Relaxed point defects in InAlB2O6 (R-3)

Each is one defect in a periodic cell, named by the atoms that it adds and removes. Nearby atoms may have rearranged, and its site needn't be the most stable one. Unless it was free, the lattice is the bulk crystal's, which may come from another functional.

B in place of one O atom (Al11B23In11O65, charge -2, atomic moments summing to 0.6 μB), loosely relaxed in r2SCAN:
110
Lattice="-2.3235 -1.3415 9.7582 -9.294 2.683 -4.8791 2.3235 -9.3904 -4.8791" pbc="T T T"
Al -7.007 -4.042 -7.336
O -5.656 -6.944 -6.262
B -7.003 -6.772 -6.263
O -7.657 -5.561 -6.272
O -8.061 -2.768 -6.348
O -3.107 -7.834 -6.214
B -2.296 -6.711 -6.243
B -5.533 -3.736 -5.975
In -6.854 -1.559 -4.97
In -4.677 -5.326 -4.858
B -0.022 -8.072 -3.568
B -4.658 -8.016 -3.554
O -6.027 -7.912 -3.564
O -1.394 -7.932 -3.57
O 0.773 -6.955 -3.617
O -8.505 -6.914 -3.552
O -3.867 -6.894 -3.567
O -1.721 -5.264 -3.555
O -8.341 -3.895 -3.578
O -8.689 -1.285 -3.611
B -9.272 -0.043 -3.592
O -6.022 0.087 -3.588
O -8.5 1.093 -3.61
B -2.293 -3.998 -3.473
O -4.054 -1.262 -3.519
O -6.439 -5.303 -3.366
B -6.965 -4.058 -3.432
O -3.627 -3.888 -3.351
O -6.191 -2.927 -3.348
Al -9.279 -2.682 -2.46
Al -6.982 1.31 -2.467
Al -6.991 -6.724 -2.389
Al -2.351 -6.694 -2.447
Al -4.626 -2.699 -2.371
B -0.106 -5.337 -1.39
O -2.905 -8.122 -1.33
O -5.458 -6.511 -1.261
O -0.868 -6.481 -1.308
O -7.951 -5.507 -1.256
O -3.297 -5.521 -1.283
B -4.665 -5.383 -1.284
O -0.669 -4.082 -1.34
O -7.776 -2.483 -1.29
O -5.595 -1.474 -1.278
B -6.969 -1.37 -1.336
O -0.941 -1.448 -1.33
B -2.312 -1.329 -1.32
O -7.54 -0.121 -1.338
O -2.893 -0.082 -1.324
O -5.212 -4.128 -1.202
O -3.116 -2.433 -1.236
In -4.643 -8.061 0.017
In 0.021 -8.027 -0.01
In -2.35 -4.037 0.012
In -9.278 0.007 -0.02
In -4.645 0.002 -0.017
In 0.001 -0.011 -0.002
In -6.986 -4.04 0.053
O -8.78 -3.902 1.204
O -6.397 -7.972 1.322
O -1.748 -7.967 1.288
B -2.317 -6.713 1.324
O -8.352 -6.605 1.261
O -3.684 -6.58 1.304
O -1.522 -5.591 1.306
O -4.07 -3.93 1.314
B -4.649 -2.68 1.342
B -9.307 -2.648 1.287
O -1.357 -2.587 1.292
O -6.011 -2.523 1.283
O -3.85 -1.557 1.325
O -8.496 -1.528 1.301
O -6.391 0.128 1.289
O -1.778 0.063 1.273
B -6.984 -6.721 1.365
O -6.182 -5.599 1.351
Al -2.319 -9.393 2.427
Al -2.322 -1.361 2.428
Al -6.941 -1.278 2.416
Al -4.645 -5.355 2.463
O -0.8 -9.187 3.542
B -0.017 -8.055 3.545
O -5.135 -6.802 3.525
O -0.6 -6.808 3.523
O -3.081 -5.151 3.546
O -0.929 -4.148 3.539
O -5.468 -4.017 3.503
B -2.3 -4.022 3.529
O -5.397 -1.081 3.54
O -7.917 -0.072 3.533
B -9.292 -0.027 3.54
B -4.619 0.035 3.527
O -3.245 -8.208 3.559
B -6.862 -3.876 3.622
O -2.881 -2.778 3.555
O -7.387 -2.575 3.586
O -10.062 -1.164 3.552
O -0.834 -1.195 3.552
O -3.253 -0.098 3.552
O -9.891 1.221 3.559
In -2.326 -6.7 4.867
In -4.63 -2.653 4.887
O -1.385 -5.186 6.147
O -3.817 -4.215 6.187
O -1.734 -2.575 6.191
B -6.982 -1.367 6.213
B -2.315 -1.332 6.214
O -3.688 -1.209 6.186
O -6.177 -0.236 6.182
Al -2.307 -4.01 7.317

In in place of one O atom (Al11B22In12O65, charge +1), loosely relaxed in r2SCAN:
110
Lattice="-2.3235 -1.3415 9.7582 -9.294 2.683 -4.8791 2.3235 -9.3904 -4.8791" pbc="T T T"
Al -7.154 -3.954 -7.612
O -5.655 -6.916 -6.385
B -6.969 -6.731 -6.302
O -7.896 -2.8 -6.251
O -3.114 -7.785 -6.157
O -7.485 -5.397 -6.209
In -5.67 -4.276 -5.416
In -7.03 -1.252 -4.86
In -3.977 -5.856 -4.716
O 0.674 -6.898 -3.679
O -8.515 1.108 -3.66
O 0.57 -9.273 -3.564
B -0.068 -8.062 -3.587
O -6.015 -7.903 -3.559
O -8.498 -6.929 -3.55
O -1.851 -5.303 -3.6
O -6.243 -2.89 -3.578
O -8.761 -1.24 -3.575
O -4.08 -1.242 -3.559
O -6.013 0.15 -3.578
O -1.425 -7.953 -3.528
B -2.333 -3.98 -3.456
O -8.457 -3.838 -3.537
B -4.681 -8.168 -3.407
B -7.114 -3.989 -3.353
O -3.655 -3.804 -3.376
O -6.558 -5.207 -3.348
O -3.807 -7.147 -3.187
Al -7.003 1.335 -2.506
Al -6.995 -6.684 -2.384
Al -4.632 -2.655 -2.375
Al -2.288 -6.773 -2.269
B -6.993 -1.333 -1.357
O -7.563 -0.085 -1.355
O -7.556 -8.131 -1.322
O -5.467 -6.451 -1.253
O -0.746 -6.506 -1.293
O -3.268 -5.49 -1.269
B 0.015 -5.361 -1.339
B -4.645 -5.347 -1.3
O -5.208 -4.087 -1.267
O -0.57 -4.125 -1.331
O -7.777 -2.464 -1.344
O -5.619 -1.453 -1.324
O -0.94 -1.469 -1.327
B -2.31 -1.333 -1.313
O -2.888 -0.088 -1.312
O -2.857 -8.172 -1.151
O -7.963 -5.473 -1.232
O -3.118 -2.434 -1.239
In 0.005 -8.085 0.043
In -4.666 -8.036 0.009
In -6.961 -4.007 -0.011
In -2.329 -4.014 0.009
In -4.652 -0.021 -0.01
In -9.291 0.055 -0.025
O -3.678 -6.563 1.24
O -6.435 -7.941 1.271
O -1.726 -7.946 1.333
B -6.998 -6.688 1.337
B -2.317 -6.701 1.315
O -8.379 -6.539 1.312
O -1.555 -5.555 1.323
O -8.737 -3.898 1.251
O -4.078 -3.909 1.307
B -4.662 -2.667 1.34
B -0.038 -2.671 1.308
B -9.322 -2.644 1.288
O -6.036 -2.567 1.319
O -1.405 -2.54 1.318
O -8.526 -1.535 1.281
O -3.879 -1.536 1.328
O -6.438 -0.002 1.264
O -6.222 -5.556 1.357
Al -2.276 -9.41 2.427
Al -4.625 -5.341 2.366
Al -6.971 -1.324 2.411
Al -2.353 -1.326 2.437
Al -0.066 -5.334 2.462
O -5.011 -6.832 3.34
B -4.519 -8.092 3.391
O -3.139 -5.095 3.535
O -5.634 -4.104 3.519
B -2.338 -3.977 3.536
B -6.968 -3.859 3.475
O -7.574 -2.66 3.549
O -10.071 -1.111 3.529
O -7.911 -0.077 3.521
B -9.286 0.024 3.511
O -0.78 -9.183 3.554
O -3.182 -8.251 3.557
B -0.032 -8.027 3.574
O -0.623 -6.781 3.585
O -0.97 -4.111 3.571
O -2.923 -2.74 3.565
O -5.441 -1.143 3.581
O -0.856 -1.089 3.559
O -3.265 -0.127 3.58
B -4.636 -0.03 3.611
In -2.407 -6.638 4.813
In -4.642 -2.698 4.9
O -1.397 -5.245 6.176
O -3.805 -4.247 6.193
O -1.736 -2.591 6.182
B -6.963 -1.33 6.222
B -2.316 -1.349 6.212
O -3.689 -1.224 6.185
O -6.182 -0.2 6.227
Al -2.306 -4.012 7.306
In -2.331 -1.339 9.733

In in place of one O atom (Al11B22In12O65, charge +3), loosely relaxed in r2SCAN:
110
Lattice="-2.3235 -1.3415 9.7582 -9.294 2.683 -4.8791 2.3235 -9.3904 -4.8791" pbc="T T T"
Al -7.198 -4.059 -7.796
B -2.251 -6.727 -6.3
O -7.516 -5.381 -6.28
O -3.122 -7.787 -6.156
O -5.561 -6.773 -6.168
B -6.931 -6.68 -6.247
O -7.808 -2.82 -6.228
In -6.04 -3.966 -5.488
In -4.181 -5.685 -4.765
In -7.068 -1.131 -4.808
O 0.617 -6.923 -3.775
O 0.569 -9.281 -3.591
B -0.109 -8.096 -3.64
O -1.457 -7.984 -3.557
O -6.013 -7.925 -3.554
O -8.452 -6.921 -3.583
O -1.812 -5.309 -3.6
O -3.709 -3.904 -3.565
O -6.264 -2.872 -3.552
O -4.069 -1.273 -3.592
O -8.489 1.131 -3.57
B -4.667 -8.138 -3.461
O -6.417 -5.223 -3.537
B -2.333 -4.025 -3.524
O -8.412 -3.908 -3.512
O -8.754 -1.237 -3.539
B -9.316 0.025 -3.514
O -5.988 0.154 -3.536
O -3.834 -7.046 -3.353
B -7.076 -4.02 -3.331
Al -6.959 -6.705 -2.412
Al -4.621 -2.672 -2.41
Al -6.961 1.362 -2.439
Al -2.28 -6.752 -2.346
O -7.536 -8.125 -1.325
O -5.438 -6.473 -1.281
O -0.699 -6.526 -1.331
O -7.91 -5.452 -1.326
O -3.246 -5.488 -1.302
B -4.622 -5.365 -1.324
B 0.067 -5.392 -1.334
O -0.498 -4.151 -1.315
O -5.21 -4.112 -1.34
O -7.773 -2.458 -1.331
O -3.109 -2.481 -1.32
O -5.612 -1.471 -1.337
O -0.95 -1.503 -1.341
B -2.32 -1.354 -1.349
B -6.984 -1.328 -1.347
O -7.545 -0.068 -1.32
O -2.889 -0.103 -1.324
O -10.061 1.622 -1.341
O -2.874 -8.163 -1.247
In -4.642 -8.066 0.01
In -0.057 -8.103 0.032
In -6.936 -4 -0.021
In -2.29 -4.014 -0.004
In -9.287 0.014 -0.009
In -4.662 -0.039 -0.03
O -1.743 -7.951 1.322
O -6.401 -7.936 1.319
B -6.98 -6.695 1.328
B -2.322 -6.703 1.318
O -8.368 -6.592 1.256
O -3.694 -6.583 1.277
O -1.537 -5.573 1.303
O -8.723 -3.946 1.268
O -4.065 -3.927 1.274
B -9.309 -2.68 1.308
B -4.641 -2.678 1.327
O -6.021 -2.58 1.334
O -1.382 -2.528 1.321
O -8.508 -1.575 1.312
O -3.861 -1.55 1.304
O -6.407 0.03 1.294
O -6.237 -5.542 1.388
Al -2.285 -9.396 2.439
Al -4.602 -5.354 2.353
Al -6.962 -1.327 2.406
Al -2.335 -1.318 2.421
Al -0.052 -5.352 2.47
O -0.754 -9.182 3.543
O -3.231 -8.201 3.525
B 0.004 -8.035 3.53
O -5.12 -6.788 3.478
O -3.119 -5.094 3.502
B -2.318 -3.974 3.517
O -10.081 -1.098 3.527
O -7.91 -0.12 3.547
B -9.276 0.028 3.506
O -0.593 -6.793 3.576
O -5.511 -4.117 3.558
O -0.953 -4.12 3.571
B -6.778 -3.813 3.57
O -7.563 -2.753 3.576
O -2.888 -2.73 3.56
O -5.44 -1.151 3.57
O -3.266 -0.138 3.566
B -4.644 -0.027 3.56
In -2.403 -6.62 4.774
In -4.56 -2.626 4.93
O -1.384 -5.273 6.179
O -3.846 -4.264 6.198
O -1.727 -2.595 6.181
B -6.936 -1.347 6.223
B -2.277 -1.336 6.221
O -3.648 -1.192 6.21
O -6.148 -0.229 6.206
Al -2.309 -4.036 7.292
In -2.336 -1.397 9.692

In in place of one O atom (Al11B22In12O65, charge +5), loosely relaxed in r2SCAN:
110
Lattice="-2.3235 -1.3415 9.7582 -9.294 2.683 -4.8791 2.3235 -9.3904 -4.8791" pbc="T T T"
Al -7.184 -4.052 -7.535
O -5.634 -6.829 -6.25
B -7.006 -6.657 -6.263
O -3.198 -7.803 -6.158
B -2.371 -6.699 -6.208
O -7.505 -5.368 -6.224
O -7.825 -2.818 -6.204
In -4.721 -2.81 -4.93
In -4.603 -5.808 -4.781
In -7.339 -1.177 -4.836
O 0.677 -6.92 -3.664
B -0.075 -8.072 -3.575
O -6.001 -7.934 -3.566
O -8.451 -6.916 -3.58
O -6.361 -5.258 -3.617
B -7.037 -4.068 -3.58
O -8.374 -3.924 -3.564
O -6.266 -2.862 -3.618
O -4.067 -1.323 -3.58
O -6.045 0.051 -3.592
O -8.522 1.095 -3.588
B -4.647 -8.128 -3.467
O -1.432 -7.965 -3.519
O -1.765 -5.3 -3.522
B -2.32 -4.069 -3.531
O -3.754 -3.995 -3.544
O -8.844 -1.254 -3.467
O -3.821 -7.036 -3.4
Al -7.005 1.321 -2.465
Al -6.974 -6.72 -2.43
Al -2.296 -6.74 -2.352
Al -4.637 -2.681 -2.098
O -7.966 -5.527 -1.38
O -2.918 -8.168 -1.254
O -7.599 -8.115 -1.326
O -5.464 -6.495 -1.286
O -0.733 -6.514 -1.31
O -3.276 -5.491 -1.29
B -4.646 -5.396 -1.287
B 0.063 -5.4 -1.344
O -0.488 -4.138 -1.294
O -7.77 -2.495 -1.321
O -0.951 -1.492 -1.327
B -2.311 -1.358 -1.307
B -7.018 -1.345 -1.298
O -7.58 -0.097 -1.323
O -2.933 -0.131 -1.317
O -5.259 -4.141 -1.249
O -3.081 -2.51 -1.247
O -5.634 -1.47 -1.211
In -7.096 -4.139 -0.098
In -4.661 -8.057 0.04
In -0.036 -8.098 0.01
In -2.223 -4.088 0.014
In -9.345 0.022 -0.039
In -4.642 0.048 -0.005
In -0.04 -0.014 -0.01
O -6.422 -7.953 1.323
O -1.759 -7.997 1.338
B -2.324 -6.754 1.345
O -8.374 -6.56 1.329
O -3.705 -6.633 1.315
O -1.541 -5.628 1.332
O -4.012 -3.98 1.272
O -8.735 -3.95 1.312
B -9.318 -2.676 1.318
B -4.512 -2.738 1.308
O -1.437 -2.527 1.327
O -8.512 -1.553 1.285
O -3.89 -1.559 1.286
O -6.396 0.028 1.31
O -1.774 0.101 1.313
B -7.002 -6.708 1.364
O -6.233 -5.55 1.393
B -0.089 -2.659 1.404
O -5.989 -2.711 1.471
Al -4.583 -5.448 2.377
Al -2.347 -1.315 2.428
Al -2.352 -9.389 2.484
Al -0.054 -5.404 2.484
Al -7.114 -1.139 2.453
B -6.341 -3.309 2.66
O -7.469 -2.83 3.281
O -5.525 -4.114 3.407
B -0.051 -8.082 3.52
O -3.144 -5.163 3.542
B -2.336 -4.046 3.517
O -2.909 -2.787 3.512
O -10.103 -1.095 3.499
O -0.83 -1.062 3.542
B -9.345 0.051 3.54
O -0.84 -9.194 3.593
O -3.339 -8.176 3.567
O -5.281 -6.768 3.615
O -0.596 -6.822 3.581
O -0.978 -4.171 3.586
O -5.509 -1.158 3.591
O -3.322 -0.184 3.596
O -7.974 -0.083 3.613
B -4.69 -0.026 3.569
In -2.365 -6.68 4.837
In -4.392 -2.511 4.944
O -1.39 -5.252 6.186
O -3.916 -4.255 6.174
O -1.778 -2.588 6.163
B -6.998 -1.372 6.209
O -6.209 -0.274 6.228
B -2.282 -1.31 6.266
O -3.655 -1.16 6.288
Al -2.34 -4.027 7.282

In in place of one O atom (Al11B22In12O65, charge -1), loosely relaxed in r2SCAN:
110
Lattice="-2.3235 -1.3415 9.7582 -9.294 2.683 -4.8791 2.3235 -9.3904 -4.8791" pbc="T T T"
Al -7.152 -4 -7.824
O -8.08 -2.9 -6.773
O -5.625 -6.886 -6.307
B -6.954 -6.688 -6.294
B -2.278 -6.721 -6.26
O -7.509 -5.396 -6.301
O -3.118 -7.812 -6.172
In -6.057 -3.634 -5.485
In -7.073 -1.304 -4.796
In -4.484 -5.501 -4.744
O 0.706 -7.011 -3.921
B -0.071 -8.11 -3.672
O -1.422 -7.965 -3.563
O -8.514 -6.931 -3.562
O -8.517 1.109 -3.603
B -4.655 -8.065 -3.491
O -6.015 -7.919 -3.542
O -1.733 -5.285 -3.53
O -8.371 -3.898 -3.455
O -4.111 -1.291 -3.496
O -6.019 0.154 -3.5
O -3.823 -6.98 -3.442
B -2.291 -4.007 -3.433
O -8.808 -1.228 -3.436
O -6.503 -5.348 -3.26
O -3.619 -3.88 -3.3
B -7.014 -4.104 -3.173
O -6.199 -3.042 -3.031
Al -2.318 -6.742 -2.378
Al -6.979 1.34 -2.442
Al -7 -6.749 -2.343
Al -4.62 -2.726 -2.268
B -0.053 -5.411 -1.518
O -7.556 -8.144 -1.292
O -2.892 -8.145 -1.276
O -0.833 -6.527 -1.282
O -0.559 -4.134 -1.334
O -0.945 -1.476 -1.335
B -6.995 -1.336 -1.283
B -2.312 -1.338 -1.306
O -7.545 -0.074 -1.299
O -2.889 -0.092 -1.313
O -5.43 -6.538 -1.218
O -3.244 -5.553 -1.248
O -7.976 -5.503 -1.209
B -4.615 -5.427 -1.215
O -7.833 -2.422 -1.209
O -3.106 -2.445 -1.195
O -5.619 -1.465 -1.212
O -5.125 -4.169 -1.079
In -4.632 -8.095 0.033
In 0.062 -8.022 0.032
In -2.287 -4.053 0.019
In -6.937 -4.012 -0.01
In -4.654 -0.002 -0.013
In -0.017 -0.04 -0.039
In -9.303 0.056 -0.019
O -8.773 -3.876 1.08
O -8.344 -6.581 1.241
B -9.312 -2.611 1.226
O -6.401 -7.963 1.313
O -1.745 -7.976 1.283
B -6.962 -6.712 1.33
B -2.316 -6.726 1.323
O -3.684 -6.595 1.303
O -6.181 -5.591 1.334
O -1.532 -5.596 1.331
O -4.021 -3.917 1.346
B -4.614 -2.676 1.339
O -5.982 -2.548 1.282
O -1.419 -2.526 1.327
O -8.498 -1.508 1.293
O -3.853 -1.53 1.338
O -6.389 0.093 1.296
O -1.764 0.071 1.285
B -0.054 -2.668 1.385
Al -2.308 -9.411 2.41
Al -4.625 -5.372 2.415
Al -6.926 -1.257 2.389
Al -0.036 -5.353 2.49
Al -2.348 -1.32 2.457
B -6.851 -3.802 3.234
O -0.781 -9.217 3.49
O -3.24 -8.219 3.527
B -0.04 -8.057 3.54
O -5.111 -6.802 3.513
O -0.644 -6.818 3.534
O -3.124 -5.103 3.536
O -5.539 -4.132 3.492
O -7.319 -2.577 3.464
O -10.096 -1.097 3.501
O -7.918 -0.085 3.542
B -9.289 -0.001 3.518
O -0.982 -4.112 3.583
B -2.343 -3.97 3.55
O -2.919 -2.729 3.595
O -5.374 -1.091 3.556
O -0.825 -1.075 3.554
O -3.226 -0.07 3.577
B -4.595 0.025 3.569
In -2.407 -6.642 4.804
In -4.713 -2.685 4.892
O -1.385 -5.157 6.073
O -3.818 -4.231 6.19
O -1.74 -2.573 6.18
B -2.339 -1.341 6.193
O -3.711 -1.235 6.17
O -6.168 -0.26 6.197
B -6.988 -1.373 6.259
Al -2.299 -4.014 7.286

In in place of one O atom (Al11B22In12O65, charge -3), loosely relaxed in r2SCAN:
110
Lattice="-2.3235 -1.3415 9.7582 -9.294 2.683 -4.8791 2.3235 -9.3904 -4.8791" pbc="T T T"
Al -7.113 -4.059 -7.926
O -7.422 -5.55 -6.894
B -6.909 -6.747 -6.532
O -5.585 -6.944 -6.341
B -2.266 -6.73 -6.274
O -3.088 -7.832 -6.189
In -6.424 -3.802 -5.441
In -4.528 -5.45 -4.766
In -7.102 -1.339 -4.802
O 0.733 -7.063 -4.04
B -0.065 -8.129 -3.749
O -1.412 -7.934 -3.604
O -1.752 -5.264 -3.576
O -8.507 1.116 -3.635
B -4.636 -8.068 -3.485
O -5.994 -7.901 -3.522
O -3.814 -6.979 -3.457
B -2.294 -3.989 -3.454
O -4.076 -1.283 -3.507
O -5.995 0.135 -3.51
O -8.46 -6.984 -3.448
O -3.614 -3.86 -3.292
O -8.806 -1.195 -3.336
O -6.429 -5.263 -3.054
O -8.312 -3.818 -3.083
B -6.975 -4.026 -2.999
O -6.134 -2.961 -3.05
Al -6.93 1.327 -2.462
Al -2.329 -6.739 -2.4
Al -7.005 -6.734 -2.309
Al -4.581 -2.696 -2.264
Al -9.332 -2.626 -2.287
O 1.161 -5.621 -2.07
B -0.072 -5.399 -1.614
O -0.904 -6.443 -1.364
O -0.527 -4.096 -1.362
O -0.925 -1.454 -1.379
O -2.889 -0.092 -1.377
O -7.509 -8.15 -1.262
O -2.885 -8.16 -1.309
O -3.258 -5.539 -1.263
B -2.291 -1.324 -1.335
O -7.503 -0.054 -1.286
O -5.425 -6.525 -1.165
O -8.003 -5.509 -1.166
B -4.622 -5.405 -1.202
O -3.069 -2.441 -1.195
O -5.575 -1.447 -1.191
B -6.953 -1.312 -1.231
O -7.797 -2.369 -1.09
O -5.106 -4.136 -1.046
In -4.573 -8.093 0.019
In 0.317 -7.898 0.023
In -2.256 -4.08 0.012
In -6.937 -4.03 0.012
In -4.632 0.002 -0.006
In -9.275 0.101 -0.016
O -8.232 -6.569 1.053
O -8.748 -3.868 1.085
O -1.847 0.007 1.119
B -9.302 -2.607 1.229
O -6.33 -7.979 1.301
O -1.726 -7.963 1.283
B -6.893 -6.728 1.266
B -2.278 -6.724 1.331
O -3.654 -6.574 1.306
O -6.135 -5.592 1.347
B -4.627 -2.696 1.34
O -5.99 -2.57 1.304
O -1.42 -2.528 1.295
O -3.871 -1.556 1.309
O -8.501 -1.496 1.316
O -6.386 0.079 1.313
O -1.502 -5.579 1.357
O -4.019 -3.927 1.37
B -0.053 -2.654 1.395
Al -2.277 -9.394 2.359
Al -4.633 -5.37 2.438
Al -6.934 -1.31 2.412
Al -2.364 -1.317 2.416
O -0.781 -9.206 3.442
B -7.009 -3.935 3.388
O -3.232 -8.22 3.5
B -0.053 -8.038 3.535
O -5.107 -6.818 3.508
O -7.394 -2.654 3.465
O -10.087 -1.082 3.472
O -0.804 -1.109 3.471
O -3.237 -0.096 3.473
B -9.261 -0.007 3.523
B -4.578 0.006 3.534
O -0.674 -6.802 3.602
O -3.139 -5.091 3.558
O -5.646 -4.211 3.551
O -0.997 -4.087 3.623
B -2.356 -3.96 3.566
O -2.94 -2.727 3.568
O -5.396 -1.107 3.561
O -7.892 -0.109 3.558
In -2.416 -6.646 4.815
In -4.721 -2.7 4.856
O -1.371 -5.142 6.043
O -1.738 -2.594 6.131
O -3.685 -1.232 6.127
O -3.814 -4.218 6.17
B -6.965 -1.375 6.242
B -2.311 -1.342 6.201
O -6.15 -0.261 6.171
Al -2.278 -4.005 7.257
In -2.33 -1.364 9.68

In in place of one O atom (Al11B22In12O65, charge +2, atomic moments summing to 0.8 μB), loosely relaxed in r2SCAN:
110
Lattice="-2.3235 -1.3415 9.7582 -9.294 2.683 -4.8791 2.3235 -9.3904 -4.8791" pbc="T T T"
Al -7.183 -3.992 -7.667
O -5.6 -6.857 -6.259
B -6.945 -6.713 -6.262
O -7.494 -5.394 -6.216
O -7.85 -2.829 -6.234
O -3.117 -7.78 -6.148
In -5.83 -4.153 -5.409
In -4.024 -5.797 -4.761
In -7.042 -1.219 -4.849
O 0.647 -6.908 -3.714
O 0.565 -9.273 -3.57
B -0.092 -8.075 -3.607
O -8.484 -6.927 -3.561
O -1.855 -5.311 -3.62
O -6.266 -2.883 -3.559
O -4.083 -1.257 -3.571
O -8.757 -1.236 -3.557
O -6.011 0.152 -3.555
O -8.51 1.126 -3.604
O -1.446 -7.962 -3.543
O -6.022 -7.911 -3.548
B -2.348 -4.002 -3.491
O -8.457 -3.865 -3.511
O -3.698 -3.86 -3.476
B -9.325 0.019 -3.541
B -4.684 -8.153 -3.425
O -6.515 -5.209 -3.422
O -3.831 -7.09 -3.259
B -7.121 -3.995 -3.326
Al -6.991 1.348 -2.467
Al -6.988 -6.691 -2.391
Al -4.627 -2.666 -2.391
Al -2.288 -6.762 -2.301
O -7.554 -8.126 -1.316
O -5.459 -6.461 -1.262
O -0.727 -6.517 -1.309
O -7.946 -5.463 -1.266
O -3.261 -5.489 -1.283
B -4.638 -5.356 -1.308
B 0.046 -5.381 -1.335
O -5.212 -4.099 -1.3
O -0.532 -4.142 -1.323
O -7.781 -2.462 -1.334
O -3.114 -2.459 -1.28
O -5.62 -1.463 -1.329
O -0.948 -1.485 -1.327
B -6.994 -1.332 -1.349
B -2.318 -1.343 -1.328
O -7.557 -0.079 -1.332
O -2.892 -0.095 -1.313
O -2.871 -8.165 -1.199
In -4.665 -8.051 0.016
In -0.029 -8.091 0.043
In -6.954 -4.003 -0.008
In -2.307 -4.012 0.005
In -9.292 0.034 -0.01
In -4.661 -0.025 -0.018
O -6.43 -7.935 1.303
O -1.738 -7.948 1.326
B -6.999 -6.686 1.343
B -2.324 -6.703 1.319
O -8.384 -6.557 1.308
O -3.691 -6.574 1.262
O -1.555 -5.561 1.317
O -8.734 -3.919 1.267
O -4.073 -3.913 1.29
B -9.319 -2.66 1.305
B -4.654 -2.668 1.334
O -6.03 -2.565 1.324
O -1.395 -2.533 1.323
O -8.519 -1.554 1.302
O -3.873 -1.538 1.317
O -6.426 0.017 1.289
O -6.235 -5.545 1.378
Al -2.279 -9.408 2.431
Al -4.614 -5.337 2.356
Al -6.97 -1.327 2.42
Al -2.348 -1.32 2.433
Al -0.071 -5.336 2.472
B -4.535 -8.086 3.41
O -5.052 -6.812 3.393
O -3.199 -8.229 3.535
O -3.134 -5.087 3.525
O -5.582 -4.11 3.534
B -2.332 -3.969 3.532
B -6.891 -3.846 3.529
O -10.082 -1.105 3.536
O -7.918 -0.094 3.539
B -9.289 0.027 3.517
O -0.771 -9.182 3.553
B -0.022 -8.028 3.561
O -0.617 -6.784 3.589
O -0.965 -4.109 3.576
O -7.571 -2.697 3.565
O -2.911 -2.73 3.567
O -5.441 -1.143 3.578
O -0.818 -1.075 3.551
O -3.267 -0.126 3.576
B -4.641 -0.025 3.589
In -2.412 -6.628 4.798
In -4.615 -2.665 4.913
O -1.395 -5.258 6.183
O -3.835 -4.26 6.202
O -1.735 -2.594 6.186
B -6.959 -1.338 6.226
B -2.303 -1.346 6.219
O -3.675 -1.214 6.197
O -6.175 -0.212 6.224
Al -2.314 -4.022 7.304
In -2.339 -1.361 9.722

In in place of one O atom (Al11B22In12O65, charge +4, atomic moments summing to 0.8 μB), loosely relaxed in r2SCAN:
110
Lattice="-2.3235 -1.3415 9.7582 -9.294 2.683 -4.8791 2.3235 -9.3904 -4.8791" pbc="T T T"
Al -7.163 -4.061 -7.504
O -5.654 -6.878 -6.265
B -7.02 -6.689 -6.269
O -3.187 -7.806 -6.178
B -2.355 -6.702 -6.223
O -7.52 -5.401 -6.221
O -7.828 -2.826 -6.184
In -4.879 -3.104 -5.096
In -4.655 -5.771 -4.835
In -7.288 -1.204 -4.809
O -4.124 -1.362 -3.692
B -0.074 -8.069 -3.574
O -6.01 -7.925 -3.567
O -8.469 -6.92 -3.571
O 0.69 -6.921 -3.646
O -6.049 0.065 -3.596
O -8.527 1.092 -3.591
B -4.652 -8.097 -3.49
O -1.433 -7.951 -3.542
O -6.397 -5.264 -3.534
O -1.769 -5.282 -3.521
B -7.046 -4.06 -3.505
B -2.323 -4.039 -3.498
O -8.388 -3.916 -3.539
O -3.725 -3.921 -3.475
O -6.262 -2.865 -3.543
O -8.837 -1.256 -3.47
O -3.835 -6.996 -3.448
Al -7.001 1.311 -2.472
Al -6.986 -6.713 -2.417
Al -2.306 -6.721 -2.374
Al -4.634 -2.696 -2.217
O -7.606 -8.118 -1.316
O -2.918 -8.148 -1.276
O -5.465 -6.494 -1.274
O -0.736 -6.509 -1.315
O -7.977 -5.527 -1.339
O -3.28 -5.496 -1.288
B -4.651 -5.388 -1.288
B 0.062 -5.397 -1.336
O -0.486 -4.135 -1.292
O -7.776 -2.496 -1.296
O -3.097 -2.499 -1.266
O -0.952 -1.491 -1.318
B -7.002 -1.358 -1.303
B -2.315 -1.362 -1.319
O -7.566 -0.11 -1.325
O -2.934 -0.133 -1.341
O -5.25 -4.132 -1.244
O -5.618 -1.484 -1.241
In -7.069 -4.136 -0.079
In -4.651 -8.051 0.041
In -0.027 -8.09 0.016
In -2.234 -4.078 -0.004
In -9.333 0.017 -0.033
In -4.643 0.04 -0.027
In -0.043 -0.011 -0.006
O -6.418 -7.955 1.323
O -1.763 -7.995 1.327
B -2.323 -6.747 1.342
O -8.367 -6.565 1.343
O -3.701 -6.625 1.315
O -1.542 -5.62 1.331
O -4.006 -3.973 1.265
O -8.713 -3.95 1.344
B -9.302 -2.681 1.337
B -4.511 -2.732 1.301
O -1.439 -2.536 1.329
O -8.503 -1.552 1.294
O -3.882 -1.555 1.277
O -6.396 0.057 1.297
O -1.78 0.099 1.31
B -6.994 -6.708 1.374
O -6.224 -5.552 1.405
B -0.088 -2.666 1.396
O -5.978 -2.696 1.482
Al -4.579 -5.434 2.389
Al -2.356 -1.323 2.436
Al -2.349 -9.402 2.463
Al -0.059 -5.399 2.494
Al -7.105 -1.115 2.454
B -6.296 -3.241 2.719
O -7.426 -2.771 3.325
O -5.468 -4.06 3.425
B -0.06 -8.079 3.539
O -3.132 -5.158 3.547
B -2.342 -4.029 3.534
O -2.927 -2.777 3.539
O -10.094 -1.104 3.525
O -0.847 -1.089 3.547
O -0.843 -9.197 3.587
O -3.322 -8.192 3.557
O -5.245 -6.775 3.591
O -0.61 -6.819 3.595
O -0.981 -4.158 3.59
O -5.494 -1.129 3.565
O -3.312 -0.152 3.577
O -7.974 -0.063 3.612
B -9.346 0.049 3.553
B -4.678 -0.005 3.552
In -2.378 -6.681 4.853
In -4.481 -2.556 4.959
O -1.374 -5.26 6.2
O -3.874 -4.249 6.191
O -1.755 -2.59 6.179
B -7.001 -1.405 6.16
O -6.203 -0.3 6.198
B -2.291 -1.324 6.252
O -3.664 -1.181 6.258
Al -2.326 -4.023 7.291
